Relaxed point defects in KSiAsTe (Pca21)

Each is one defect in a periodic cell, named by the atoms that it adds and removes. Nearby atoms may have rearranged, and its site needn't be the most stable one. Unless it was free, the lattice is the bulk crystal's, which may come from another functional.

One interstitial K atom (As12K13Si12Te12, charge +1), relaxed in r2SCAN:
49
Lattice="-6.947 0 -6.5823 0 -10.9718 -6.5823 -6.947 -10.9718 6.5823" pbc="T T T"
As -6.453 -10.095 -10.835
Si -7.641 -11.964 -9.995
Si -4.251 -9.998 -9.923
As -7.47 -11.878 -7.555
As -4.035 -10.099 -7.509
K -10.576 -17.725 -7.179
K -6.873 -15.046 -7.166
Te -10.385 -14.314 -7.186
Te -6.909 -7.675 -7.174
K -6.869 -4.091 -7.174
K -3.433 -6.91 -7.057
Si -13.287 -21.007 -6.701
Si -9.694 -11.977 -6.704
Si -2.831 -11.982 -6.712
Si -6.28 -10.019 -6.673
As -9.832 -11.878 -4.263
As -2.93 -11.876 -4.276
As -6.378 -10.083 -4.231
K -10.497 -15.012 -3.872
K -3.51 -15.041 -3.879
Te -6.933 -14.287 -3.887
K -7.016 -6.88 -3.893
K -0.224 -6.89 -3.865
K -3.56 -4.082 -3.851
Te -6.954 -3.325 -3.905
K -6.903 -17.775 -3.842
Te -10.389 -7.666 -3.831
Te -3.537 -7.638 -3.837
Te -10.718 -18.477 -3.713
Si -7.595 -11.942 -3.412
Si -11.034 -10.027 -3.427
Si -4.124 -10.018 -3.435
As -7.514 -11.823 -0.971
As -11.063 -10.186 -1.008
As -3.902 -10.112 -1.001
As -0.597 -0.906 -0.977
Te -7.007 -18.663 -0.61
K -6.868 -15.012 -0.577
Te -10.376 -14.373 -0.586
Te -6.657 -7.589 -0.647
Te -3.455 -3.37 -0.595
K -3.284 -6.898 -0.534
Si -6.108 -10.032 -0.171
Si -9.8 -12.023 -0.138
K -8.885 -9.168 0.945
As -6.294 -10.136 2.299
As -9.915 -11.85 2.351
Te -6.985 -14.288 2.686
Si -7.626 -11.945 3.168

One interstitial Si atom (As12K12Si13Te12, charge +4), loosely relaxed in r2SCAN:
49
Lattice="-6.947 0 -6.5823 0 -10.9718 -6.5823 -6.947 -10.9718 6.5823" pbc="T T T"
As -6.418 -10.162 -10.737
Si -7.68 -11.992 -9.903
Si -4.244 -10.24 -9.861
As -7.488 -11.859 -7.483
As -3.93 -10.161 -7.491
Te -6.668 -7.674 -7.272
K -10.687 -17.4 -7.25
K -6.939 -15.021 -7.206
Te -10.534 -14.076 -7.205
K -6.978 -4.207 -7.181
K -3.283 -7.018 -7.057
Si -6.199 -10.039 -6.675
Si -13.213 -21.093 -6.571
Si -2.739 -12.019 -6.625
Si -9.712 -11.822 -6.644
As -9.743 -11.828 -4.195
As -2.935 -11.81 -4.204
As -6.342 -10.089 -4.239
Te -10.427 -18.816 -4.055
K -6.866 -17.856 -3.941
K -10.526 -14.948 -3.936
K -3.552 -14.944 -3.87
Te -6.989 -14.404 -3.914
K -0.233 -6.959 -3.928
K -6.978 -6.86 -3.918
K -3.591 -3.817 -3.858
Te -6.992 -3.302 -3.927
Te -10.35 -7.548 -3.784
Te -3.596 -7.531 -3.731
Si -7.475 -12.016 -3.46
Si -10.842 -9.92 -3.395
Si -4.123 -9.94 -3.377
As -7.35 -12.184 -1.011
As -10.929 -10.366 -0.903
As -3.996 -9.96 -0.911
As -0.468 -1.014 -0.871
Te -6.88 -18.813 -0.665
K -6.989 -15.287 -0.582
Te -10.507 -14.516 -0.61
Te -7.497 -8.246 -0.554
Te -3.482 -3.327 -0.59
K -3.063 -6.849 -0.48
Si -9.616 -12.309 -0.258
Si -6.14 -10.388 -0.006
Si -9.427 -9.284 0.695
As -9.362 -11.307 1.984
As -6.161 -10.111 2.431
Te -7.032 -14.297 2.662
Si -7.345 -11.966 3.303

One interstitial Si atom (As12K12Si13Te12, charge +3, atomic moments summing to 0.5 μB), loosely relaxed in r2SCAN:
49
Lattice="-6.947 0 -6.5823 0 -10.9718 -6.5823 -6.947 -10.9718 6.5823" pbc="T T T"
As -6.412 -10.121 -10.737
Si -7.664 -11.968 -9.911
Si -4.233 -10.21 -9.86
As -7.491 -11.865 -7.485
As -3.962 -10.126 -7.477
K -10.627 -17.557 -7.269
K -6.903 -15.03 -7.193
Te -10.464 -14.165 -7.231
Te -6.768 -7.685 -7.243
K -6.942 -4.185 -7.155
K -3.331 -6.994 -7.148
Si -9.727 -11.873 -6.66
Si -6.229 -10.037 -6.655
Si -13.191 -21.05 -6.578
Si -2.742 -11.978 -6.633
As -9.81 -11.859 -4.211
As -2.93 -11.831 -4.208
As -6.372 -10.08 -4.217
Te -10.308 -18.848 -4.06
K -10.466 -15.024 -3.966
K -6.85 -17.817 -3.881
K -3.524 -14.973 -3.913
Te -6.961 -14.339 -3.902
Te -10.374 -7.606 -3.858
K -6.997 -6.867 -3.906
K -0.214 -6.928 -3.909
K -3.537 -3.943 -3.893
Te -6.949 -3.286 -3.913
Te -3.579 -7.578 -3.814
Si -7.548 -11.979 -3.43
Si -10.936 -9.957 -3.393
Si -4.139 -9.97 -3.383
As -7.427 -12.046 -0.976
As -10.903 -10.284 -0.876
As -3.999 -10.014 -0.929
As -0.473 -0.978 -0.872
Te -10.466 -14.497 -0.656
Te -6.906 -18.761 -0.624
K -6.917 -15.18 -0.582
Te -7.317 -7.992 -0.562
Te -3.455 -3.297 -0.634
K -3.193 -6.862 -0.549
Si -9.689 -12.249 -0.214
Si -6.194 -10.238 -0.036
Si -9.147 -9.412 0.789
As -9.578 -11.615 2.169
As -6.279 -10.109 2.414
Te -6.952 -14.328 2.689
Si -7.44 -12 3.283

Te in place of one As atom (As11K12Si12Te13, charge +1), relaxed in r2SCAN:
48
Lattice="-6.947 0 -6.5823 0 -10.9718 -6.5823 -6.947 -10.9718 6.5823" pbc="T T T"
Te -6.399 -10.116 -10.813
K -7.038 -6.791 -10.456
Si -7.778 -12.098 -9.855
As -7.523 -11.889 -7.458
As -3.99 -10.069 -7.467
K -10.339 -17.846 -7.157
Te -10.374 -14.308 -7.185
Te -6.933 -7.68 -7.209
K -6.857 -4.078 -7.167
K -6.847 -15.077 -7.146
K -3.438 -6.861 -7.131
Si -13.223 -20.937 -6.912
Si -2.799 -11.955 -6.679
Si -9.777 -11.947 -6.663
Si -6.268 -10.008 -6.679
As -9.875 -11.855 -4.237
As -2.998 -11.889 -4.239
As -6.392 -10.074 -4.239
Te -10.429 -18.581 -3.86
K -7.01 -17.842 -3.894
K -3.559 -15.079 -3.87
K -10.454 -15.022 -3.857
Te -6.953 -14.267 -3.896
Te -3.478 -7.666 -3.876
Te -10.45 -7.629 -3.886
K -7.034 -6.916 -3.884
K -3.521 -4.085 -3.855
Te -6.973 -3.365 -3.875
Si -7.624 -11.925 -3.408
Si -11.081 -9.99 -3.434
Si -4.161 -10.005 -3.375
Si -10.9 -20.937 -3.304
As -7.518 -11.834 -0.969
As -10.941 -10.047 -0.994
As -0.571 -0.888 -0.994
As -4.031 -10.087 -0.938
Te -6.956 -18.591 -0.609
K -6.845 -15.002 -0.602
Te -10.394 -14.28 -0.576
Te -6.935 -7.647 -0.606
K -3.409 -6.905 -0.577
Te -3.421 -3.334 -0.596
Si -9.752 -11.918 -0.13
Si -6.284 -9.991 -0.114
As -9.848 -11.858 2.323
As -6.384 -10.083 2.331
Te -6.935 -14.294 2.678
Si -7.6 -11.953 3.146

Te in place of one K atom (As12K11Si12Te13, charge +1), loosely relaxed in r2SCAN:
48
Lattice="-6.947 0 -6.5823 0 -10.9718 -6.5823 -6.947 -10.9718 6.5823" pbc="T T T"
As -6.425 -10.377 -10.845
Te -6.898 -7.178 -10.358
Si -7.614 -12.196 -9.998
Si -4.229 -10.127 -9.98
As -7.508 -11.933 -7.558
As -3.981 -10.108 -7.568
Te -6.91 -7.674 -7.327
Te -10.414 -14.249 -7.187
K -6.878 -4.08 -7.226
K -10.326 -17.802 -7.128
K -6.873 -15.061 -7.1
K -3.419 -6.835 -7.103
Si -6.226 -10.09 -6.786
Si -2.787 -11.985 -6.712
Si -9.744 -11.906 -6.704
Si -13.213 -21.082 -6.644
As -2.906 -11.957 -4.275
As -9.82 -11.754 -4.267
As -6.264 -10.045 -4.331
K -3.607 -15.066 -3.869
K -10.596 -14.888 -3.878
Te -6.988 -14.223 -3.861
Te -3.178 -7.687 -3.877
K -7.061 -6.983 -3.875
K -3.487 -4.035 -3.894
Te -7.014 -3.583 -3.86
Te -10.92 -18.555 -3.829
Te -10.492 -7.556 -3.849
K -7.107 -17.825 -3.716
Si -7.58 -11.849 -3.423
Si -4.013 -10.05 -3.427
Si -11.089 -9.936 -3.413
As -7.491 -11.766 -0.985
As -10.985 -10.022 -0.966
As -3.997 -10.046 -0.979
As -0.569 -0.885 -1.012
Te -10.411 -14.232 -0.609
K -3.421 -6.857 -0.569
Te -3.462 -3.343 -0.614
K -6.884 -14.955 -0.521
Te -6.92 -7.572 -0.542
Te -6.938 -18.599 -0.205
Si -9.744 -11.876 -0.166
Si -6.257 -9.934 -0.121
As -9.807 -11.784 2.269
As -6.373 -9.994 2.322
Te -7.016 -14.201 2.697
Si -7.584 -11.86 3.136

Te in place of one K atom (As12K11Si12Te13, charge -1), relaxed in r2SCAN:
48
Lattice="-6.947 0 -6.5823 0 -10.9718 -6.5823 -6.947 -10.9718 6.5823" pbc="T T T"
As -6.457 -9.942 -10.688
Si -7.622 -11.908 -9.947
Si -4.176 -10.06 -9.891
As -7.578 -11.859 -7.497
As -4.076 -10.154 -7.447
K -6.875 -4.154 -7.356
K -6.862 -15.016 -7.271
Te -6.919 -7.708 -7.333
Te -10.359 -14.35 -7.175
K -3.495 -6.897 -7.069
K -10.593 -17.903 -6.946
Si -6.33 -10.018 -6.651
Si -9.814 -11.971 -6.637
Si -2.859 -12.001 -6.595
Si -13.259 -21.157 -6.515
As -9.975 -11.923 -4.192
As -2.952 -11.945 -4.156
As -6.46 -10.082 -4.208
Te -6.947 -14.209 -3.974
K -6.843 -6.874 -3.96
Te -6.803 -3.228 -3.988
K -6.829 -17.69 -3.858
K -10.555 -15.242 -3.893
K -3.411 -15.103 -3.866
K -3.084 -4.265 -3.918
Te -3.35 -7.841 -3.844
Te -10.339 -7.687 -3.752
Te -10.09 -18.841 -3.749
Si -7.72 -11.907 -3.379
Si -4.223 -10.085 -3.359
Si -11.156 -10.026 -3.342
As -7.592 -11.758 -0.933
As -11.066 -10.132 -0.875
As -4.115 -10.147 -0.91
As -0.632 -0.964 -0.888
K -6.849 -14.791 -0.672
Te -7.165 -18.855 -0.604
Te -10.404 -14.292 -0.611
Te -6.961 -7.574 -0.603
Te -3.445 -3.408 -0.601
K -3.37 -7.013 -0.547
Si -6.349 -9.933 -0.056
Si -9.796 -11.948 -0.033
Te -6.909 -17.201 1.572
As -9.913 -11.927 2.422
As -6.455 -9.884 2.404
Te -6.727 -13.93 2.585
Si -7.662 -11.769 3.24

Te in place of one K atom (As12K11Si12Te13, charge -3), loosely relaxed in r2SCAN:
48
Lattice="-6.947 0 -6.5823 0 -10.9718 -6.5823 -6.947 -10.9718 6.5823" pbc="T T T"
As -6.536 -9.872 -10.747
Si -7.593 -11.906 -9.98
Si -4.261 -9.975 -9.949
As -7.575 -11.906 -7.514
As -4.099 -10.178 -7.489
Te -6.83 -7.819 -7.515
K -6.932 -4.117 -7.408
K -6.871 -15.021 -7.177
K -10.345 -17.959 -7.117
Te -10.436 -14.399 -7.095
K -3.272 -7.004 -7.113
Si -13.273 -20.95 -6.613
Si -9.811 -12.002 -6.628
Si -2.803 -11.967 -6.635
Si -6.327 -10.081 -6.618
As -10.022 -11.955 -4.177
As -2.914 -11.975 -4.181
As -6.442 -10.246 -4.182
K -6.709 -7.009 -4.135
K -6.88 -17.647 -4.03
Te -6.845 -3.309 -3.962
Te -3.171 -7.92 -3.902
Te -10.217 -7.693 -3.908
Te -10.17 -18.752 -3.847
K -10.881 -15.286 -3.797
K -3.483 -15.108 -3.807
Te -7.067 -14.356 -3.775
Te -0.295 -6.001 -3.832
K -3.241 -4.141 -3.841
Si -4.195 -10.127 -3.389
Si -11.139 -9.985 -3.376
Si -7.771 -11.998 -3.319
As -0.591 -0.82 -0.965
Te -6.823 -18.688 -0.853
As -7.557 -11.883 -0.897
As -4.071 -10.172 -0.945
As -11.04 -10.135 -0.92
Te -6.845 -7.598 -0.764
K -3.209 -6.985 -0.698
Te -10.451 -14.302 -0.56
Te -3.449 -3.392 -0.537
K -6.971 -15.217 -0.348
Si -6.309 -9.978 -0.11
Si -9.793 -11.943 -0.034
As -6.415 -9.694 2.32
As -9.924 -11.798 2.408
Te -6.947 -13.802 2.631
Si -7.673 -11.53 3.181

Te in place of one K atom (As12K11Si12Te13, charge +2, atomic moments summing to 0.5 μB), loosely relaxed in r2SCAN:
48
Lattice="-6.947 0 -6.5823 0 -10.9718 -6.5823 -6.947 -10.9718 6.5823" pbc="T T T"
As -6.245 -10.455 -10.902
Te -7.081 -7.534 -10.336
Si -7.662 -12.1 -9.937
As -7.5 -11.921 -7.517
As -3.938 -10.077 -7.52
Te -6.981 -7.749 -7.301
K -6.884 -4.102 -7.252
Te -10.392 -14.232 -7.21
K -10.341 -17.784 -7.102
K -6.873 -15.07 -7.149
K -3.482 -6.788 -7.111
Si -13.194 -21.067 -6.734
Si -2.765 -11.98 -6.712
Si -9.746 -11.897 -6.68
Si -6.189 -10.108 -6.736
As -2.907 -11.934 -4.27
As -6.275 -9.98 -4.293
As -9.817 -11.73 -4.25
K -3.585 -15.051 -3.883
K -10.541 -14.87 -3.901
Te -6.942 -14.151 -3.927
Te -3.182 -7.709 -3.869
K -7.182 -6.899 -3.868
K -3.469 -4.043 -3.894
Te -6.95 -3.418 -3.914
Te -10.89 -18.537 -3.821
Te -10.568 -7.527 -3.829
K -7.156 -17.835 -3.731
Si -7.579 -11.814 -3.413
Si -4.046 -10.074 -3.382
Si -11.094 -9.924 -3.406
Si -11.042 -21.031 -3.35
As -7.488 -11.773 -0.98
As -10.95 -10.001 -0.961
As -0.544 -0.921 -1.008
As -3.998 -10.033 -0.947
K -6.867 -14.952 -0.611
Te -10.413 -14.221 -0.619
K -3.474 -6.832 -0.55
Te -3.458 -3.325 -0.622
Te -6.936 -7.595 -0.547
Te -7.006 -18.647 -0.259
Si -9.735 -11.878 -0.161
Si -6.262 -9.947 -0.099
As -9.8 -11.807 2.285
As -6.381 -10.036 2.345
Te -6.995 -14.278 2.647
Si -7.561 -11.935 3.132

Te in place of one K atom (As12K11Si12Te13, charge -2, atomic moments summing to 0.6 μB), relaxed in r2SCAN:
48
Lattice="-6.947 0 -6.5823 0 -10.9718 -6.5823 -6.947 -10.9718 6.5823" pbc="T T T"
As -6.48 -9.922 -10.757
Si -7.633 -11.883 -9.955
Si -4.218 -9.998 -9.936
As -7.571 -11.919 -7.502
As -4.083 -10.165 -7.482
Te -6.819 -7.791 -7.479
K -6.89 -4.068 -7.365
K -6.872 -15.049 -7.184
K -10.333 -17.968 -7.131
Te -10.425 -14.415 -7.118
K -3.29 -6.993 -7.131
Si -9.815 -12.019 -6.65
Si -13.244 -20.977 -6.628
Si -2.825 -11.976 -6.628
Si -6.32 -10.078 -6.647
As -9.984 -11.971 -4.203
As -2.942 -11.971 -4.186
As -6.438 -10.198 -4.209
K -6.786 -6.982 -4.117
K -6.876 -17.712 -3.977
Te -6.88 -3.25 -3.958
Te -10.191 -18.758 -3.868
Te -3.303 -7.878 -3.914
Te -10.272 -7.716 -3.914
K -10.698 -15.305 -3.805
K -3.492 -15.119 -3.824
Te -7.027 -14.344 -3.81
Te -0.455 -5.755 -3.751
K -3.428 -4.095 -3.843
Si -7.733 -11.986 -3.351
Si -4.201 -10.123 -3.381
Si -11.123 -10.026 -3.38
As -7.546 -11.89 -0.916
As -4.065 -10.161 -0.933
As -11.01 -10.141 -0.927
As -0.605 -0.847 -0.933
Te -6.832 -18.686 -0.747
Te -6.861 -7.629 -0.74
K -3.207 -6.962 -0.693
Te -10.425 -14.328 -0.572
Te -3.45 -3.383 -0.547
K -6.977 -15.227 -0.396
Si -9.78 -11.967 -0.057
Si -6.308 -9.998 -0.107
As -6.408 -9.798 2.335
As -9.925 -11.847 2.391
Te -6.718 -13.739 2.55
Si -7.707 -11.59 3.225

Te in place of one Si atom (As12K12Si11Te13, charge +2), relaxed in r2SCAN:
48
Lattice="-6.947 0 -6.5823 0 -10.9718 -6.5823 -6.947 -10.9718 6.5823" pbc="T T T"
As -6.452 -9.979 -10.513
Si -7.675 -11.935 -9.89
Si -4.131 -10.029 -9.903
As -7.524 -11.853 -7.462
As -4.093 -10.006 -7.459
Te -10.293 -14.327 -7.264
K -10.316 -17.805 -7.17
K -6.757 -15.026 -7.248
Te -7.014 -7.677 -7.209
K -3.454 -6.867 -7.183
K -6.614 -4.255 -7.174
Te -13.237 -20.989 -6.668
Si -9.774 -11.964 -6.672
Si -6.334 -9.978 -6.618
Si -2.96 -11.792 -6.502
As -9.895 -11.924 -4.247
As -6.445 -10.028 -4.182
As -3.003 -11.861 -4.102
K -10.387 -15.104 -3.954
K -3.44 -15.081 -3.968
Te -6.849 -14.206 -3.973
K -3.489 -4.171 -3.968
Te -6.875 -3.206 -3.966
Te -10.444 -18.683 -3.907
K -7.031 -17.82 -3.923
Te -10.488 -7.7 -3.882
Te -3.511 -7.678 -3.904
K -7.057 -6.865 -3.885
K -0.117 -6.784 -3.865
Si -11.12 -10.064 -3.453
Si -7.642 -11.915 -3.41
Si -4.22 -9.984 -3.304
As -7.52 -11.804 -0.962
As -10.721 -10.047 -1.017
As -0.932 -1.319 -1.006
As -4.055 -10.086 -0.871
Te -3.106 -3.204 -0.756
Te -10.286 -14.332 -0.675
Te -6.916 -18.394 -0.596
K -6.731 -14.898 -0.648
Te -6.938 -7.648 -0.603
K -3.445 -6.926 -0.591
Si -9.727 -11.99 -0.107
Si -6.308 -9.982 -0.047
As -9.99 -11.935 2.308
As -6.476 -10.098 2.424
Te -6.903 -14.299 2.661
Si -7.747 -12.023 3.112

Te in place of one Si atom (As12K12Si11Te13, charge +1, atomic moments summing to 0.6 μB), relaxed in r2SCAN:
48
Lattice="-6.947 0 -6.5823 0 -10.9718 -6.5823 -6.947 -10.9718 6.5823" pbc="T T T"
As -6.451 -10.046 -10.434
K -7.051 -6.833 -10.436
Si -7.663 -11.996 -9.881
Si -4.136 -10.053 -9.875
As -7.52 -11.886 -7.459
As -4.009 -10.107 -7.445
K -10.34 -17.809 -7.167
K -6.786 -15.053 -7.2
Te -10.305 -14.335 -7.218
Te -6.965 -7.698 -7.185
K -3.474 -6.888 -7.18
K -6.787 -4.19 -7.167
Te -13.31 -20.816 -6.672
Si -9.763 -11.966 -6.679
Si -2.853 -11.986 -6.63
Si -6.278 -10.022 -6.648
As -9.883 -11.907 -4.263
As -2.944 -11.906 -4.19
As -6.401 -10.062 -4.215
Te -10.48 -18.695 -3.904
K -7.058 -17.834 -3.941
K -10.415 -15.096 -3.907
K -3.503 -15.101 -3.892
Te -6.906 -14.24 -3.931
Te -10.47 -7.677 -3.892
Te -3.489 -7.698 -3.902
K -7.039 -6.89 -3.885
K -3.477 -4.142 -3.904
Te -6.891 -3.285 -3.93
Si -11.089 -10.046 -3.472
Si -7.636 -11.923 -3.427
Si -4.165 -10.035 -3.369
As -10.758 -10.038 -1.053
As -7.559 -11.762 -0.986
As -0.687 -1.079 -1.049
As -4.034 -10.106 -0.93
Te -6.956 -18.111 -0.633
K -6.767 -14.786 -0.614
Te -10.361 -14.309 -0.633
Te -6.926 -7.63 -0.618
K -3.42 -6.94 -0.593
Te -3.368 -3.383 -0.617
Si -9.768 -11.967 -0.112
Si -6.288 -9.969 -0.102
As -9.942 -11.913 2.318
As -6.42 -10.084 2.353
Te -6.907 -14.277 2.687
Si -7.686 -11.965 3.102

As in place of one Te atom (As13K12Si12Te11, charge -1), relaxed in r2SCAN:
48
Lattice="-6.947 0 -6.5823 0 -10.9718 -6.5823 -6.947 -10.9718 6.5823" pbc="T T T"
As -6.385 -10.091 -10.883
K -7.022 -6.941 -10.508
Si -7.603 -11.915 -10.006
As -7.529 -11.846 -7.555
As -4.049 -10.108 -7.562
Te -10.401 -14.311 -7.159
Te -6.886 -7.632 -7.166
K -6.837 -3.992 -7.154
K -10.467 -17.916 -7.129
K -6.871 -15.048 -7.133
K -3.206 -6.993 -7.121
Si -13.327 -20.673 -6.789
Si -9.76 -11.941 -6.699
Si -2.783 -11.93 -6.731
Si -6.283 -10.006 -6.705
As -9.863 -11.858 -4.26
As -2.905 -11.854 -4.281
As -6.376 -10.111 -4.258
K -10.502 -15.054 -3.855
Te -6.967 -14.311 -3.869
Te -10.431 -7.646 -3.876
K -3.546 -4.049 -3.864
Te -6.973 -3.334 -3.858
Te -10.438 -18.609 -3.846
K -3.537 -15.045 -3.849
Te -3.524 -7.635 -3.846
K -7.024 -6.926 -3.834
K -7.01 -17.961 -3.708
Si -11.119 -20.975 -3.429
Si -7.621 -11.949 -3.404
Si -11.079 -10.013 -3.388
Si -4.137 -10.019 -3.414
As -7.529 -11.866 -0.964
As -11.03 -10.089 -0.975
As -4.038 -10.095 -0.971
As -0.545 -0.76 -0.967
K -6.878 -15.15 -0.566
Te -10.375 -14.332 -0.587
K -3.398 -6.915 -0.556
Te -3.418 -3.349 -0.582
As -6.864 -18.536 -0.53
Te -6.96 -7.649 -0.534
Si -9.788 -11.929 -0.142
Si -6.286 -10.016 -0.12
As -9.871 -11.838 2.301
As -6.36 -10.116 2.314
Te -6.984 -14.28 2.702
Si -7.639 -11.918 3.189

As in place of one K atom (As13K11Si12Te12, charge +2), loosely relaxed in r2SCAN:
48
Lattice="-6.947 0 -6.5823 0 -10.9718 -6.5823 -6.947 -10.9718 6.5823" pbc="T T T"
As -6.319 -10.245 -10.84
As -6.969 -7.856 -10.388
Si -7.735 -11.972 -9.878
Si -4.089 -10.049 -9.89
As -7.536 -11.923 -7.466
As -3.958 -10.113 -7.477
Te -6.974 -7.842 -7.491
K -6.859 -4.102 -7.276
K -6.835 -15.054 -7.214
Te -10.382 -14.257 -7.19
K -10.346 -17.8 -7.118
K -3.496 -6.839 -7.111
Si -13.24 -20.991 -6.76
Si -2.772 -12.001 -6.668
Si -6.207 -10.12 -6.689
Si -9.783 -11.906 -6.636
As -6.319 -9.92 -4.256
As -2.97 -11.97 -4.222
As -9.858 -11.743 -4.209
Te -6.908 -14.086 -3.967
K -7.194 -6.809 -3.957
Te -6.793 -3.17 -3.981
K -3.551 -15.075 -3.858
K -10.489 -14.903 -3.88
Te -2.967 -7.875 -3.917
Te -10.573 -7.541 -3.865
K -3.371 -4.109 -3.875
Te -10.88 -18.566 -3.832
K -7.172 -17.808 -3.768
Si -7.609 -11.778 -3.395
Si -4.088 -10.084 -3.359
Si -11.136 -9.925 -3.393
As -7.525 -11.763 -0.959
As -0.555 -0.899 -0.979
As -4.039 -10.053 -0.92
As -10.981 -10.001 -0.945
K -6.86 -14.938 -0.639
Te -10.399 -14.251 -0.594
Te -6.93 -7.581 -0.607
K -3.456 -6.879 -0.624
Te -3.415 -3.365 -0.595
Te -7.004 -18.603 -0.277
Si -9.772 -11.886 -0.138
Si -6.298 -9.937 -0.084
As -9.848 -11.836 2.314
As -6.429 -10.012 2.362
Te -6.936 -14.239 2.627
Si -7.599 -11.925 3.151

As in place of one K atom (As13K11Si12Te12, charge -2), relaxed in r2SCAN:
48
Lattice="-6.947 0 -6.5823 0 -10.9718 -6.5823 -6.947 -10.9718 6.5823" pbc="T T T"
As -6.445 -9.942 -10.703
Si -7.623 -11.909 -9.971
Si -4.165 -10.006 -9.912
As -7.571 -11.869 -7.518
As -4.068 -10.132 -7.462
Te -6.847 -7.702 -7.309
K -6.935 -4.15 -7.251
K -6.882 -15.026 -7.174
K -10.378 -17.909 -7.061
Te -10.424 -14.368 -7.137
K -3.426 -6.874 -7.113
Si -9.819 -11.974 -6.644
Si -2.817 -11.951 -6.595
Si -6.325 -10.045 -6.64
Si -13.255 -21.066 -6.548
As -10.021 -11.959 -4.209
As -2.939 -11.836 -4.169
As -6.413 -10.215 -4.235
Te -2.654 -7.621 -3.987
K -6.85 -7.015 -3.96
K -10.704 -15.218 -3.853
Te -7.081 -14.366 -3.858
K -3.36 -4.147 -3.9
Te -6.907 -3.316 -3.916
Te -10.188 -18.733 -3.806
K -6.891 -17.798 -3.833
K -3.544 -15.006 -3.844
Te -10.37 -7.672 -3.839
Si -7.747 -11.979 -3.412
Si -11.143 -10.031 -3.377
Si -4.107 -9.838 -3.438
As -7.561 -11.819 -0.958
As -4.066 -10.154 -0.954
As -11.048 -10.101 -0.911
As -0.593 -0.917 -0.892
K -3.307 -7.024 -0.655
Te -10.47 -14.248 -0.607
Te -6.868 -7.599 -0.62
Te -3.469 -3.352 -0.571
Te -7.005 -18.632 -0.478
K -6.95 -14.965 -0.517
Si -9.775 -11.92 -0.056
Si -6.28 -9.993 -0.105
As -7.191 -17.409 1.774
As -9.894 -11.854 2.391
As -6.435 -9.967 2.361
Te -6.969 -14.119 2.667
Si -7.643 -11.828 3.231

As in place of one K atom (As13K11Si12Te12, charge +1, atomic moments summing to 0.5 μB), loosely relaxed in r2SCAN:
48
Lattice="-6.947 0 -6.5823 0 -10.9718 -6.5823 -6.947 -10.9718 6.5823" pbc="T T T"
As -6.325 -10.216 -10.917
As -7.01 -7.943 -10.136
Si -7.677 -11.948 -9.918
Si -4.131 -10.039 -9.912
As -7.521 -11.841 -7.504
As -3.982 -10.092 -7.499
K -6.85 -4.054 -7.256
K -6.838 -15.012 -7.194
Te -10.364 -14.268 -7.202
Te -6.919 -7.636 -7.165
K -10.39 -17.841 -7.087
K -3.423 -6.845 -7.064
Si -13.248 -20.951 -6.88
Si -2.776 -11.972 -6.699
Si -9.757 -11.911 -6.669
Si -6.233 -10.016 -6.674
As -9.834 -11.752 -4.251
As -2.929 -11.965 -4.246
As -6.302 -9.95 -4.238
K -3.548 -15.068 -3.875
K -10.507 -14.919 -3.888
Te -6.92 -14.142 -3.946
Te -2.916 -7.895 -3.871
Te -10.598 -7.533 -3.868
K -3.391 -4.104 -3.887
Te -6.838 -3.224 -3.944
Te -10.882 -18.553 -3.771
K -7.236 -17.881 -3.771
K -7.217 -6.82 -3.839
Si -7.592 -11.814 -3.408
Si -4.065 -10.098 -3.367
Si -11.118 -9.939 -3.444
As -7.534 -11.788 -0.976
As -10.984 -10.024 -1.023
As -0.568 -0.874 -1.039
As -4.037 -10.071 -0.934
K -6.847 -14.99 -0.629
Te -10.394 -14.264 -0.61
Te -6.941 -7.591 -0.574
K -3.43 -6.888 -0.608
Te -3.416 -3.347 -0.608
Te -6.98 -18.588 -0.396
Si -9.789 -11.89 -0.168
Si -6.3 -9.961 -0.111
As -9.87 -11.823 2.281
As -6.416 -10.051 2.319
Te -6.959 -14.266 2.624
Si -7.624 -11.942 3.109

As in place of one K atom (As13K11Si12Te12, charge -1, atomic moments summing to 0.5 μB), loosely relaxed in r2SCAN:
48
Lattice="-6.947 0 -6.5823 0 -10.9718 -6.5823 -6.947 -10.9718 6.5823" pbc="T T T"
As -6.43 -9.98 -10.702
Si -7.583 -11.946 -9.958
Si -4.151 -9.994 -9.925
As -7.515 -11.887 -7.507
As -4.026 -10.106 -7.478
Te -6.909 -7.723 -7.351
K -6.87 -15.035 -7.152
K -3.493 -6.817 -7.154
K -6.903 -4.146 -7.228
K -10.369 -17.881 -7.097
Te -10.413 -14.327 -7.148
Si -6.283 -10.026 -6.674
Si -9.755 -11.964 -6.643
Si -2.793 -11.953 -6.633
Si -13.216 -21.068 -6.544
As -9.909 -11.896 -4.204
As -2.9 -11.917 -4.19
As -6.373 -10.139 -4.232
Te -3.167 -7.751 -3.979
K -6.901 -6.953 -3.988
K -3.32 -4.148 -3.919
Te -6.877 -3.33 -3.9
Te -10.301 -18.676 -3.849
K -6.957 -17.812 -3.846
K -10.581 -15.125 -3.849
K -3.504 -15.057 -3.847
Te -6.984 -14.312 -3.836
Te -10.394 -7.651 -3.849
Si -7.655 -11.946 -3.37
Si -11.108 -10.013 -3.37
Si -4.124 -10.048 -3.372
As -7.52 -11.824 -0.926
As -11.012 -10.066 -0.91
As -4.027 -10.128 -0.921
As -0.557 -0.911 -0.904
Te -10.447 -14.209 -0.607
Te -6.869 -7.611 -0.634
K -3.34 -6.965 -0.63
Te -3.451 -3.346 -0.583
Te -7.083 -18.67 -0.482
K -6.954 -15.005 -0.48
Si -9.751 -11.893 -0.052
Si -6.266 -9.98 -0.086
As -7.603 -17.53 1.75
As -9.868 -11.843 2.392
As -6.398 -9.984 2.369
Te -6.902 -14.135 2.707
Si -7.611 -11.847 3.222
